Relaxed point defects in In2WO6 (P212121)

Each is one defect in a periodic cell, named by the atoms that it adds and removes. Nearby atoms may have rearranged, and its site needn't be the most stable one. Unless it was free, the lattice is the bulk crystal's, which may come from another functional.

One interstitial Ag atom (AgIn32O96W16, charge +1), loosely relaxed in r2SCAN:
145
Lattice="9.6609 0 0 4.8304 -8.9219 0 0 0 -20.5362" pbc="T T T"
O 6.148 -4.662 -20.263
O 10.984 -4.674 -20.265
O 5.909 -7.55 -20.195
O 10.727 -7.581 -20.176
O 1.117 -1.371 -20.076
O 5.907 -1.396 -20.048
W 4.869 -8.919 -19.388
W 4.841 -0.009 -19.36
In 4.828 -3.308 -19.335
In 9.671 -3.322 -19.33
In 7.249 -6.326 -19.158
In 12.081 -6.331 -19.179
O 3.726 -1.477 -18.663
O 8.717 -1.494 -18.674
O 8.621 -7.671 -18.31
O 13.411 -7.686 -18.319
O 3.515 -4.605 -18.2
O 8.368 -4.644 -18.237
O 5.905 -8.659 -17.761
O 10.815 -8.733 -17.744
O 10.963 -3.122 -17.575
O 6.26 -3.05 -17.626
O 10.96 -5.858 -17.421
O 6.154 -5.792 -17.412
In 2.204 -1.284 -17.063
In 7.524 -1.166 -17.045
W 12.048 -4.464 -16.658
W 7.303 -4.395 -16.673
Ag 4.866 -1.555 -16.576
In 4.833 -7.197 -16.434
In 9.644 -7.224 -16.411
O 8.378 -2.935 -16.068
O 3.331 -3.011 -15.892
O 8.271 -8.813 -15.742
O 13.227 -8.786 -15.651
O 3.476 -5.713 -15.703
O 8.326 -5.681 -15.71
O 10.902 -4.449 -15.101
O 6.159 -4.345 -15.113
O 1.279 -1.224 -15.088
O 6.321 -1.345 -14.93
O 10.983 -7.482 -14.749
O 6.148 -7.406 -14.74
In 9.668 -2.804 -14.346
In 4.824 -2.892 -14.209
W 7.188 -8.876 -14.114
W 12.102 -8.873 -14.059
In 7.212 -5.722 -13.766
In 12.025 -5.742 -13.77
O 3.505 -1.375 -13.417
O 8.3 -7.557 -13.256
O 8.421 -1.341 -13.326
O 13.149 -7.528 -13.187
O 8.576 -4.3 -13.077
O 3.735 -4.347 -13.026
O 1.317 -0.196 -12.554
O 10.736 -3.237 -12.485
O 6.163 -0.178 -12.52
O 5.919 -3.265 -12.426
O 5.856 -5.985 -12.164
O 10.671 -5.98 -12.181
In 2.437 -1.906 -11.63
In 7.268 -1.896 -11.616
In 4.827 -7.802 -11.487
In 9.636 -7.781 -11.516
W 9.646 -4.526 -11.483
W 4.818 -4.568 -11.424
O 8.559 -5.89 -10.76
O 3.732 -5.909 -10.713
O 3.763 -3.165 -10.632
O 8.585 -3.169 -10.63
O 3.52 -0.231 -10.551
O 8.362 -0.231 -10.52
O 10.78 -4.275 -9.975
O 5.945 -4.294 -9.935
O 1.343 -1.343 -9.883
O 6.173 -1.344 -9.869
O 6.147 -7.53 -9.741
O 10.97 -7.529 -9.745
W 7.224 -8.899 -9.019
W 12.045 -8.887 -9.012
In 7.262 -5.639 -8.972
In 12.057 -5.627 -8.962
In 4.835 -2.583 -8.876
In 9.662 -2.582 -8.883
O 8.28 -7.454 -8.348
O 13.093 -7.443 -8.331
O 3.731 -4.279 -7.964
O 8.567 -4.279 -7.965
O 3.476 -1.258 -8.021
O 8.308 -1.256 -8.017
O 1.327 -0.194 -7.437
O 6.153 -0.193 -7.429
O 5.896 -5.853 -7.281
O 10.721 -5.853 -7.273
O 5.925 -3.102 -7.119
O 10.754 -3.102 -7.121
In 4.807 -7.67 -6.759
In 9.634 -7.666 -6.755
W 4.815 -4.52 -6.401
W 9.641 -4.512 -6.394
In 2.431 -1.699 -6.139
In 7.26 -1.695 -6.146
O 3.735 -5.982 -5.805
O 8.563 -5.982 -5.805
O 3.739 -3.251 -5.433
O 8.565 -3.249 -5.431
O 3.749 -0.11 -5.432
O 8.58 -0.111 -5.434
O 5.926 -7.699 -4.832
O 10.755 -7.696 -4.827
O 5.919 -4.572 -4.827
O 10.747 -4.568 -4.824
O 1.108 -1.513 -4.463
O 5.944 -1.507 -4.464
In 7.247 -6.149 -4.136
In 12.076 -6.144 -4.14
W 0.034 -0.049 -3.879
W 4.87 -0.046 -3.877
In 4.858 -3.196 -3.527
In 9.678 -3.195 -3.519
O 13.388 -7.56 -3.156
O 8.56 -7.564 -3.147
O 3.782 -1.386 -2.987
O 8.612 -1.38 -2.977
O 3.528 -4.656 -2.823
O 8.357 -4.656 -2.82
O 5.927 -8.717 -2.298
O 10.754 -8.728 -2.288
O 6.21 -5.707 -2.244
O 11.047 -5.719 -2.24
O 6.231 -2.974 -1.936
O 11.059 -2.976 -1.935
In 4.807 -7.001 -1.426
In 9.645 -7.011 -1.412
W 2.443 -4.41 -1.262
W 7.27 -4.415 -1.253
In 7.253 -1.154 -1.298
In 2.432 -1.146 -1.32
O 3.522 -3.034 -0.538
O 8.354 -3.035 -0.531
O 3.525 -5.752 -0.365
O 8.344 -5.764 -0.369
O 8.538 -8.698 -0.305
O 13.361 -8.685 -0.312

One interstitial Ag atom (AgIn32O96W16, charge +3), loosely relaxed in r2SCAN:
145
Lattice="9.6609 0 0 4.8304 -8.9219 0 0 0 -20.5362" pbc="T T T"
O 10.965 -4.766 -20.277
O 6.013 -4.699 -20.326
O 5.935 -7.569 -20.17
O 10.751 -7.649 -20.187
O 5.996 -1.434 -20.087
O 1.162 -1.374 -20.034
In 4.49 -3.43 -19.361
W 4.916 -8.92 -19.267
In 9.985 -3.251 -19.29
Ag 7.175 -2.881 -19.259
W 4.814 -0.015 -19.279
In 7.23 -6.294 -19.164
In 12.05 -6.391 -19.146
O 3.842 -1.505 -18.614
O 8.265 -4.399 -18.372
O 8.847 -1.456 -18.416
O 13.475 -7.666 -18.27
O 8.662 -7.625 -18.333
O 3.499 -4.767 -18.195
O 10.799 -8.782 -17.736
O 6.041 -8.654 -17.718
O 6.163 -2.983 -17.571
O 11.136 -3.077 -17.541
O 6.216 -5.754 -17.395
O 10.975 -5.843 -17.355
In 2.472 -1.258 -16.971
In 7.367 -1.164 -16.867
W 2.462 -4.456 -16.57
W 7.32 -4.463 -16.487
In 9.761 -7.341 -16.369
In 4.883 -7.234 -16.388
O 3.556 -2.975 -16.034
O 8.358 -2.953 -16.031
O 8.429 -5.683 -15.781
O 8.351 -8.803 -15.696
O 3.547 -5.694 -15.66
O 13.222 -8.756 -15.605
O 6.17 -4.328 -15.087
O 10.991 -4.35 -15.073
O 1.325 -1.177 -15.086
O 6.174 -1.187 -15.052
O 11.017 -7.381 -14.682
O 6.224 -7.307 -14.728
In 4.824 -2.693 -14.323
In 9.698 -2.728 -14.33
W 7.223 -8.832 -14.099
W 12.08 -8.843 -14.021
In 12.062 -5.709 -13.701
In 7.226 -5.719 -13.594
O 8.345 -1.354 -13.359
O 3.499 -1.31 -13.374
O 8.337 -7.521 -13.23
O 13.138 -7.523 -13.157
O 8.612 -4.279 -13.125
O 3.745 -4.246 -13.089
O 1.297 -0.13 -12.574
O 5.909 -3.23 -12.517
O 10.732 -3.189 -12.483
O 6.129 -0.176 -12.523
O 5.804 -5.958 -12.128
O 10.684 -5.947 -12.145
In 7.226 -1.902 -11.602
In 2.405 -1.842 -11.614
In 9.638 -7.751 -11.479
W 4.774 -4.481 -11.47
W 9.661 -4.487 -11.475
In 4.808 -7.764 -11.442
O 3.692 -5.835 -10.759
O 8.529 -5.84 -10.8
O 3.746 -3.105 -10.645
O 8.581 -3.141 -10.643
O 3.493 -0.187 -10.548
O 8.329 -0.22 -10.537
O 5.935 -4.218 -9.985
O 10.775 -4.234 -9.973
O 1.309 -1.283 -9.887
O 6.142 -1.308 -9.877
O 6.117 -7.483 -9.716
O 10.952 -7.497 -9.732
W 7.214 -8.855 -9.011
W 12.031 -8.87 -9.018
In 7.224 -5.589 -9.01
In 12.057 -5.604 -8.984
In 4.825 -2.559 -8.874
In 9.649 -2.539 -8.89
O 8.265 -7.406 -8.372
O 13.088 -7.419 -8.366
O 3.731 -4.265 -7.975
O 8.562 -4.259 -7.99
O 3.468 -1.225 -8.029
O 8.295 -1.227 -8.016
O 1.323 -0.172 -7.427
O 6.143 -0.183 -7.431
O 5.899 -5.835 -7.283
O 10.726 -5.834 -7.29
O 5.92 -3.095 -7.118
O 10.75 -3.084 -7.136
In 4.786 -7.657 -6.796
In 9.628 -7.651 -6.794
W 4.81 -4.512 -6.42
W 9.644 -4.497 -6.438
In 2.424 -1.69 -6.159
In 7.247 -1.691 -6.147
O 3.736 -5.984 -5.825
O 8.565 -5.977 -5.85
O 3.724 -3.244 -5.451
O 8.557 -3.249 -5.449
O 3.716 -0.08 -5.446
O 8.56 -0.097 -5.44
O 5.9 -7.697 -4.848
O 10.729 -7.695 -4.85
O 5.904 -4.574 -4.813
O 10.735 -4.576 -4.839
O 1.11 -1.497 -4.472
O 5.916 -1.489 -4.469
In 7.243 -6.17 -4.242
In 12.066 -6.166 -4.19
W 0.025 -0.04 -3.912
W 4.83 -0.025 -3.91
In 4.814 -3.168 -3.564
In 9.684 -3.188 -3.575
O 8.532 -7.528 -3.155
O 13.356 -7.582 -3.145
O 3.751 -1.374 -2.998
O 8.606 -1.403 -3.006
O 3.49 -4.652 -2.854
O 8.323 -4.616 -2.805
O 5.897 -8.733 -2.295
O 10.724 -8.711 -2.311
O 6.123 -5.783 -2.294
O 10.996 -5.758 -2.274
O 6.229 -2.999 -1.946
O 10.98 -3.021 -1.915
In 4.743 -7.121 -1.371
In 9.62 -7.061 -1.383
W 7.128 -4.548 -1.39
In 7.262 -1.096 -1.399
W 12.047 -4.484 -1.328
In 2.393 -1.167 -1.339
O 3.423 -3.047 -0.574
O 3.487 -5.783 -0.387
O 8.267 -5.771 -0.412
O 8.284 -3.003 -0.385
O 8.577 -8.787 -0.28
O 13.385 -8.77 -0.209

One interstitial Ag atom (AgIn32O96W16, charge -1), loosely relaxed in r2SCAN:
145
Lattice="9.6609 0 0 4.8304 -8.9219 0 0 0 -20.5362" pbc="T T T"
O 6.101 -4.877 -20.515
O 5.884 -1.041 -20.338
O 11.047 -4.597 -20.247
O 5.921 -7.564 -20.107
O 10.558 -7.395 -20.102
O 1.095 -1.396 -20.053
In 4.49 -3.593 -19.39
In 9.736 -3.311 -19.289
Ag 6.877 -2.654 -19.268
W 0.07 -0.01 -19.292
W 4.761 -0.02 -19.317
In 7.319 -6.258 -19.195
In 12.025 -6.412 -19.149
O 3.743 -1.469 -18.709
O 8.714 -1.497 -18.535
O 13.404 -7.724 -18.265
O 8.545 -7.625 -18.255
O 8.303 -4.548 -18.232
O 3.463 -4.89 -18.108
O 5.921 -8.767 -17.681
O 10.709 -8.82 -17.737
O 11.065 -3.116 -17.573
O 6.193 -5.809 -17.386
O 10.909 -5.867 -17.342
O 6.119 -3.05 -17.122
In 2.469 -1.293 -17.025
In 7.332 -1.207 -16.891
W 12.029 -4.472 -16.609
W 7.254 -4.415 -16.55
In 9.604 -7.269 -16.399
In 4.825 -7.191 -16.422
O 3.476 -2.984 -16.049
O 8.41 -2.957 -16.004
O 8.338 -8.87 -15.683
O 13.189 -8.774 -15.623
O 3.496 -5.707 -15.621
O 8.352 -5.702 -15.609
O 1.325 -1.271 -15.078
O 6.171 -4.442 -14.955
O 10.957 -4.417 -15.026
O 6.163 -1.228 -14.999
O 6.156 -7.458 -14.736
O 10.958 -7.443 -14.702
In 4.831 -2.821 -14.415
In 9.667 -2.8 -14.336
W 7.195 -8.918 -14.134
W 12.04 -8.867 -14.071
In 7.274 -5.787 -13.717
In 12.06 -5.75 -13.737
O 3.512 -1.404 -13.405
O 8.357 -1.362 -13.363
O 8.309 -7.596 -13.213
O 13.128 -7.543 -13.17
O 3.735 -4.29 -13.06
O 8.557 -4.27 -13.029
O 5.862 -3.195 -12.473
O 10.723 -3.218 -12.465
O 1.311 -0.208 -12.545
O 6.157 -0.182 -12.493
O 5.856 -5.966 -12.162
O 10.672 -5.961 -12.167
In 2.454 -1.897 -11.64
In 7.262 -1.904 -11.633
In 4.824 -7.783 -11.51
In 9.64 -7.775 -11.519
W 4.823 -4.512 -11.505
W 9.648 -4.512 -11.475
O 3.733 -5.883 -10.761
O 8.556 -5.885 -10.757
O 3.734 -3.175 -10.616
O 8.573 -3.154 -10.617
O 3.543 -0.231 -10.541
O 8.376 -0.234 -10.529
O 5.951 -4.254 -9.978
O 10.776 -4.251 -9.965
O 1.356 -1.328 -9.889
O 6.187 -1.342 -9.871
O 6.151 -7.519 -9.76
O 10.979 -7.521 -9.762
W 7.233 -8.88 -9.033
W 12.054 -8.879 -9.036
In 7.245 -5.606 -8.999
In 12.101 -5.601 -9.02
In 4.838 -2.588 -8.895
In 9.664 -2.555 -8.898
O 8.282 -7.429 -8.368
O 13.102 -7.425 -8.364
O 3.736 -4.263 -7.971
O 8.574 -4.261 -7.999
O 3.494 -1.241 -8.034
O 8.331 -1.224 -8.016
O 1.339 -0.176 -7.451
O 6.167 -0.183 -7.451
O 5.898 -5.84 -7.302
O 10.74 -5.835 -7.337
O 10.778 -3.08 -7.155
O 5.934 -3.086 -7.135
In 4.799 -7.659 -6.79
In 9.657 -7.65 -6.792
W 4.823 -4.501 -6.402
W 9.673 -4.502 -6.445
In 2.449 -1.672 -6.158
In 7.273 -1.673 -6.149
O 8.58 -5.969 -5.865
O 3.747 -5.971 -5.817
O 8.587 -3.235 -5.488
O 3.761 -0.077 -5.476
O 3.74 -3.233 -5.446
O 8.58 -0.071 -5.449
O 5.945 -7.699 -4.885
O 10.771 -7.687 -4.886
O 10.769 -4.571 -4.883
O 5.926 -4.545 -4.855
O 1.128 -1.492 -4.496
O 5.93 -1.516 -4.498
In 7.272 -6.16 -4.215
In 12.087 -6.166 -4.147
W 0.065 -0.015 -3.893
W 4.875 -0.037 -3.906
In 9.69 -3.195 -3.581
In 4.834 -3.195 -3.506
O 8.574 -7.57 -3.18
O 13.425 -7.556 -3.137
O 8.617 -1.384 -3.079
O 8.36 -4.682 -2.954
O 3.785 -1.359 -3.015
O 3.523 -4.69 -2.87
O 10.805 -8.68 -2.374
O 6.255 -5.8 -2.353
O 5.919 -8.728 -2.302
O 10.989 -5.718 -2.301
O 6.289 -2.962 -2.001
O 11.002 -2.965 -1.981
In 9.635 -7.058 -1.399
In 4.848 -6.979 -1.358
W 7.298 -4.46 -1.376
In 7.336 -1.1 -1.416
W 12.042 -4.428 -1.31
In 2.427 -1.148 -1.304
O 3.492 -3.027 -0.722
O 8.354 -3.013 -0.555
O 3.483 -5.757 -0.362
O 8.457 -5.648 -0.405
O 13.396 -8.693 -0.266
O 8.417 -8.614 -0.301

One interstitial Ag atom (AgIn32O96W16, atomic moments summing to 0.9 μB), loosely relaxed in r2SCAN:
145
Lattice="9.6609 0 0 4.8304 -8.9219 0 0 0 -20.5362" pbc="T T T"
O 6.097 -4.775 -20.398
O 11.021 -4.622 -20.256
O 5.904 -1.107 -20.335
O 5.905 -7.55 -20.113
O 10.59 -7.444 -20.11
O 1.097 -1.396 -20.053
In 4.439 -3.585 -19.439
In 9.749 -3.307 -19.272
Ag 6.868 -2.699 -19.268
W 0.068 -0.013 -19.294
W 4.795 -0.043 -19.318
In 12.039 -6.408 -19.152
In 7.314 -6.292 -19.174
O 3.803 -1.546 -18.706
O 8.714 -1.498 -18.534
O 8.556 -7.676 -18.255
O 13.411 -7.725 -18.263
O 3.486 -4.849 -18.15
O 8.326 -4.574 -18.236
O 5.937 -8.768 -17.696
O 10.73 -8.83 -17.741
O 11.088 -3.113 -17.579
O 10.941 -5.867 -17.35
O 6.193 -5.818 -17.386
O 6.129 -3.054 -17.2
In 2.494 -1.286 -17.036
In 7.346 -1.212 -16.886
W 12.043 -4.466 -16.598
W 7.263 -4.426 -16.562
In 9.627 -7.28 -16.4
In 4.835 -7.212 -16.415
O 3.491 -2.988 -16.051
O 8.403 -2.963 -16.012
O 8.35 -8.871 -15.688
O 13.197 -8.78 -15.622
O 3.506 -5.702 -15.645
O 8.362 -5.7 -15.64
O 1.334 -1.263 -15.092
O 6.178 -4.425 -14.989
O 10.962 -4.402 -15.047
O 6.167 -1.223 -15.015
O 6.168 -7.444 -14.741
O 10.973 -7.429 -14.709
In 4.836 -2.805 -14.403
In 9.666 -2.779 -14.337
W 7.202 -8.916 -14.133
W 12.043 -8.863 -14.066
In 7.271 -5.782 -13.723
In 12.066 -5.747 -13.733
O 3.512 -1.395 -13.402
O 8.352 -1.359 -13.363
O 8.315 -7.589 -13.224
O 13.134 -7.541 -13.178
O 3.742 -4.287 -13.075
O 8.564 -4.275 -13.05
O 1.31 -0.203 -12.556
O 5.87 -3.199 -12.482
O 10.723 -3.217 -12.477
O 6.151 -0.179 -12.505
O 5.856 -5.965 -12.169
O 10.674 -5.96 -12.171
In 2.445 -1.897 -11.638
In 7.257 -1.901 -11.628
In 4.826 -7.781 -11.506
In 9.636 -7.77 -11.517
W 4.824 -4.512 -11.505
W 9.647 -4.51 -11.482
O 3.731 -5.878 -10.77
O 8.553 -5.881 -10.769
O 3.739 -3.17 -10.624
O 8.575 -3.155 -10.624
O 3.535 -0.227 -10.544
O 8.37 -0.23 -10.532
O 5.95 -4.254 -9.982
O 10.775 -4.249 -9.973
O 1.35 -1.325 -9.889
O 6.182 -1.336 -9.872
O 6.148 -7.516 -9.756
O 10.975 -7.517 -9.761
W 7.231 -8.88 -9.032
W 12.052 -8.874 -9.035
In 7.243 -5.61 -9.005
In 12.094 -5.601 -9.02
In 4.837 -2.585 -8.895
In 9.661 -2.555 -8.897
O 8.279 -7.427 -8.37
O 13.102 -7.42 -8.368
O 3.735 -4.263 -7.969
O 8.57 -4.266 -7.995
O 3.492 -1.24 -8.034
O 8.326 -1.223 -8.017
O 1.34 -0.174 -7.446
O 6.166 -0.177 -7.446
O 5.901 -5.833 -7.298
O 10.737 -5.833 -7.327
O 5.93 -3.084 -7.128
O 10.769 -3.083 -7.148
In 4.803 -7.653 -6.796
In 9.647 -7.649 -6.792
W 4.823 -4.499 -6.405
W 9.663 -4.507 -6.444
In 2.445 -1.682 -6.164
In 7.27 -1.668 -6.148
O 3.748 -5.973 -5.82
O 8.574 -5.967 -5.848
O 8.578 -3.234 -5.482
O 3.752 -0.081 -5.471
O 3.738 -3.236 -5.442
O 8.585 -0.068 -5.447
O 5.942 -7.679 -4.868
O 10.759 -7.688 -4.879
O 10.757 -4.572 -4.866
O 5.918 -4.549 -4.837
O 1.131 -1.483 -4.492
O 5.929 -1.508 -4.486
In 12.083 -6.167 -4.162
In 7.264 -6.136 -4.187
W 0.07 -0.007 -3.901
W 4.861 -0.036 -3.91
In 9.681 -3.181 -3.592
In 4.827 -3.194 -3.507
O 8.557 -7.559 -3.176
O 13.41 -7.559 -3.138
O 8.62 -1.381 -3.072
O 3.776 -1.361 -3.012
O 3.504 -4.686 -2.864
O 8.355 -4.656 -2.905
O 10.779 -8.676 -2.361
O 5.917 -8.723 -2.297
O 6.231 -5.761 -2.295
O 10.989 -5.742 -2.278
O 6.269 -2.959 -1.981
O 11.005 -2.975 -1.98
In 9.608 -7.074 -1.39
In 4.822 -6.998 -1.365
In 7.33 -1.082 -1.437
W 7.287 -4.435 -1.344
W 12.014 -4.443 -1.322
In 2.423 -1.149 -1.308
O 3.48 -3.022 -0.695
O 8.376 -3.022 -0.552
O 3.5 -5.731 -0.354
O 8.396 -5.695 -0.397
O 13.388 -8.696 -0.263
O 8.434 -8.65 -0.276

One interstitial Ag atom (AgIn32O96W16, charge +2, atomic moments summing to 0.9 μB), loosely relaxed in r2SCAN:
145
Lattice="9.6609 0 0 4.8304 -8.9219 0 0 0 -20.5362" pbc="T T T"
O 6.165 -4.668 -20.265
O 10.994 -4.631 -20.258
O 5.926 -7.544 -20.205
O 10.736 -7.518 -20.203
O 5.979 -1.349 -20.079
O 1.069 -1.371 -20.047
W 4.898 -8.857 -19.39
W 9.723 -8.903 -19.414
In 4.848 -3.315 -19.351
In 9.67 -3.288 -19.33
In 7.288 -6.302 -19.179
In 12.076 -6.299 -19.16
O 3.918 -1.489 -18.696
O 8.655 -1.47 -18.483
O 8.575 -7.696 -18.319
O 13.477 -7.631 -18.326
O 3.491 -4.58 -18.243
O 8.367 -4.596 -18.19
O 6.023 -8.694 -17.767
O 10.746 -8.63 -17.775
O 6.137 -3.121 -17.587
O 11.049 -2.964 -17.573
O 6.137 -5.841 -17.435
O 10.977 -5.751 -17.421
In 6.991 -1.279 -17.052
In 2.748 -1.14 -17.075
W 7.23 -4.451 -16.664
W 2.475 -4.385 -16.652
Ag 9.735 -1.462 -16.605
In 9.663 -7.181 -16.454
In 4.811 -7.199 -16.428
O 3.543 -2.919 -16.07
O 8.172 -2.995 -15.9
O 13.143 -8.861 -15.769
O 3.497 -5.659 -15.715
O 8.301 -5.711 -15.696
O 8.384 -8.778 -15.646
O 6.066 -4.448 -15.119
O 10.982 -4.345 -15.113
O 6.091 -1.22 -15.088
O 1.384 -1.346 -15.009
O 6.131 -7.492 -14.765
O 11.02 -7.417 -14.796
In 4.834 -2.822 -14.356
In 9.628 -2.911 -14.214
W 12.006 -8.89 -14.095
W 7.261 -8.849 -14.058
In 7.169 -5.721 -13.775
In 12.028 -5.728 -13.758
O 3.494 -1.387 -13.402
O 8.313 -1.38 -13.423
O 13.117 -7.568 -13.263
O 8.29 -7.544 -13.193
O 3.741 -4.313 -13.09
O 8.545 -4.349 -13.024
O 1.305 -0.195 -12.55
O 6.11 -0.19 -12.576
O 5.891 -3.231 -12.499
O 10.741 -3.284 -12.44
O 5.827 -5.99 -12.194
O 10.656 -6.004 -12.183
In 2.412 -1.905 -11.621
In 7.252 -1.922 -11.622
In 4.797 -7.788 -11.51
W 4.802 -4.532 -11.485
In 9.647 -7.793 -11.448
W 9.64 -4.571 -11.422
O 3.717 -5.889 -10.768
O 8.552 -5.914 -10.717
O 3.747 -3.168 -10.647
O 8.593 -3.168 -10.635
O 3.507 -0.239 -10.55
O 8.329 -0.237 -10.571
O 5.948 -4.276 -9.993
O 10.775 -4.304 -9.948
O 1.324 -1.342 -9.881
O 6.154 -1.334 -9.896
O 6.131 -7.529 -9.753
O 10.974 -7.523 -9.732
W 7.203 -8.89 -9.018
W 12.051 -8.902 -9.018
In 7.221 -5.625 -8.961
In 12.091 -5.639 -8.963
In 4.827 -2.583 -8.89
In 9.663 -2.586 -8.875
O 13.115 -7.46 -8.362
O 8.26 -7.45 -8.351
O 3.741 -4.277 -7.974
O 8.563 -4.279 -7.971
O 3.468 -1.256 -8.033
O 8.298 -1.261 -8.03
O 1.315 -0.192 -7.437
O 6.153 -0.195 -7.442
O 5.892 -5.851 -7.275
O 10.727 -5.852 -7.281
O 5.924 -3.1 -7.131
O 10.757 -3.101 -7.124
In 4.802 -7.659 -6.76
In 9.633 -7.665 -6.773
W 4.812 -4.506 -6.397
W 9.645 -4.518 -6.404
In 2.431 -1.695 -6.152
In 7.258 -1.7 -6.141
O 3.732 -5.977 -5.814
O 8.562 -5.979 -5.814
O 3.735 -3.246 -5.436
O 8.571 -3.247 -5.438
O 3.747 -0.105 -5.446
O 8.578 -0.106 -5.437
O 5.919 -7.683 -4.824
O 10.753 -7.689 -4.841
O 5.917 -4.559 -4.827
O 10.749 -4.566 -4.831
O 1.12 -1.493 -4.463
O 5.939 -1.503 -4.464
In 7.248 -6.13 -4.144
In 12.078 -6.14 -4.144
W 0.039 -0.04 -3.888
W 4.864 -0.036 -3.893
In 4.847 -3.184 -3.521
In 9.695 -3.186 -3.537
O 8.55 -7.553 -3.165
O 13.373 -7.565 -3.148
O 3.779 -1.371 -2.991
O 8.614 -1.384 -2.996
O 3.539 -4.655 -2.818
O 8.373 -4.642 -2.814
O 5.903 -8.71 -2.278
O 10.75 -8.702 -2.304
O 6.236 -5.704 -2.235
O 11.049 -5.691 -2.244
O 6.234 -2.967 -1.938
O 11.065 -2.962 -1.941
In 4.803 -6.972 -1.446
In 9.633 -6.982 -1.447
In 7.262 -1.133 -1.353
W 2.442 -4.397 -1.259
W 7.287 -4.389 -1.261
In 2.427 -1.138 -1.324
O 3.535 -3.018 -0.549
O 8.345 -3.005 -0.51
O 3.52 -5.753 -0.364
O 8.38 -5.725 -0.362
O 8.537 -8.677 -0.32
O 13.355 -8.723 -0.258

One interstitial Cl atom (ClIn32O96W16, charge -1), loosely relaxed in r2SCAN:
145
Lattice="9.6609 0 0 4.8304 -8.9219 0 0 0 -20.5362" pbc="T T T"
O 8.037 -8.045 -20.473
O 6.19 -4.627 -20.273
O 10.986 -4.675 -20.225
O 10.718 -7.646 -20.124
O 5.629 -7.386 -19.985
O 1.205 -1.324 -20.044
Cl 6.526 -1.657 -19.662
W 9.452 -8.9 -19.356
In 9.674 -3.34 -19.293
W 0.068 -0.063 -19.291
In 7.286 -6.357 -19.232
In 12.088 -6.457 -19.13
In 4.768 -3.461 -19.143
O 3.793 -1.529 -18.608
O 8.874 -1.545 -18.436
O 13.313 -7.861 -18.185
O 8.57 -7.634 -18.191
O 3.527 -4.816 -18.187
O 8.317 -4.619 -18.235
O 10.621 -8.785 -17.677
O 6.001 -8.708 -17.708
O 11.075 -3.144 -17.582
O 6.174 -5.85 -17.398
O 10.969 -5.865 -17.372
O 6.096 -3.143 -17.384
In 2.431 -1.304 -16.999
In 7.26 -1.226 -17.048
W 12.056 -4.481 -16.628
W 7.263 -4.449 -16.65
In 4.833 -7.263 -16.436
In 9.659 -7.311 -16.375
O 3.497 -3.005 -16.057
O 8.318 -2.966 -16.034
O 8.32 -8.887 -15.651
O 3.508 -5.737 -15.668
O 8.345 -5.726 -15.676
O 13.175 -8.86 -15.64
O 10.979 -4.409 -15.068
O 1.304 -1.283 -15.074
O 6.151 -1.259 -15.059
O 6.167 -4.424 -15.034
O 6.132 -7.472 -14.723
O 10.974 -7.45 -14.692
In 4.836 -2.834 -14.4
In 9.634 -2.813 -14.373
W 2.367 -0.006 -14.117
W 7.216 -0.005 -14.121
In 7.235 -5.782 -13.774
In 12.079 -5.783 -13.752
O 3.501 -1.422 -13.391
O 8.334 -1.405 -13.363
O 8.286 -7.593 -13.214
O 13.126 -7.587 -13.193
O 3.739 -4.316 -13.065
O 8.571 -4.32 -13.07
O 5.879 -3.228 -12.478
O 10.709 -3.229 -12.491
O 1.302 -0.235 -12.531
O 6.141 -0.224 -12.523
O 5.857 -5.978 -12.173
O 10.685 -5.975 -12.175
In 2.431 -1.92 -11.628
In 7.244 -1.9 -11.614
In 4.821 -7.795 -11.525
In 9.658 -7.795 -11.535
W 4.828 -4.529 -11.496
W 9.645 -4.529 -11.497
O 3.737 -5.892 -10.755
O 8.568 -5.894 -10.758
O 3.752 -3.174 -10.622
O 8.573 -3.171 -10.634
O 3.539 -0.228 -10.545
O 8.377 -0.235 -10.522
O 5.956 -4.27 -9.97
O 10.785 -4.258 -9.985
O 1.358 -1.339 -9.868
O 6.187 -1.341 -9.853
O 6.154 -7.524 -9.761
O 10.987 -7.527 -9.756
W 7.236 -8.878 -9.035
W 12.068 -8.874 -9.018
In 7.265 -5.608 -8.988
In 12.092 -5.603 -9.003
In 4.85 -2.598 -8.881
In 9.666 -2.586 -8.896
O 8.288 -7.426 -8.358
O 13.114 -7.423 -8.341
O 3.748 -4.271 -7.953
O 8.576 -4.261 -7.966
O 3.507 -1.242 -8.037
O 8.338 -1.237 -8.017
O 1.359 -0.162 -7.438
O 6.185 -0.173 -7.433
O 5.911 -5.831 -7.288
O 10.745 -5.809 -7.315
O 5.947 -3.083 -7.109
O 10.785 -3.074 -7.142
In 4.828 -7.641 -6.762
In 9.676 -7.615 -6.791
W 4.832 -4.501 -6.381
W 9.671 -4.477 -6.39
In 2.472 -1.673 -6.171
In 7.304 -1.659 -6.135
O 3.76 -5.958 -5.778
O 8.592 -5.939 -5.807
O 3.785 -0.056 -5.481
O 3.764 -3.222 -5.431
O 8.624 -3.206 -5.444
O 8.653 -0.081 -5.441
O 10.78 -7.657 -4.895
O 5.996 -7.664 -4.842
O 5.935 -4.553 -4.815
O 10.793 -4.553 -4.84
O 1.187 -1.496 -4.478
O 5.973 -1.489 -4.479
In 12.091 -6.16 -4.079
In 7.296 -6.103 -4.109
W 0.145 -0.024 -3.881
W 4.887 -0.022 -3.919
In 4.862 -3.192 -3.491
In 9.782 -3.201 -3.476
O 8.6 -7.554 -3.131
O 13.458 -7.571 -3.142
O 8.687 -1.383 -3.066
O 3.814 -1.348 -3.052
O 8.339 -4.59 -2.89
O 3.541 -4.668 -2.801
O 10.856 -8.611 -2.406
O 5.99 -8.723 -2.284
O 6.28 -5.742 -2.19
O 10.98 -5.682 -2.243
O 6.284 -2.92 -1.957
O 11.173 -2.91 -1.906
In 7.317 -1.079 -1.49
In 4.839 -7.025 -1.375
In 9.644 -7.053 -1.337
W 2.435 -4.421 -1.205
W 7.331 -4.375 -1.239
In 2.603 -1.037 -1.208
O 8.466 -3.002 -0.607
O 4.577 -0.845 -0.499
O 3.415 -5.889 -0.399
O 8.495 -5.571 -0.368
O 3.578 -3.217 -0.41
O 13.425 -8.81 -0.278
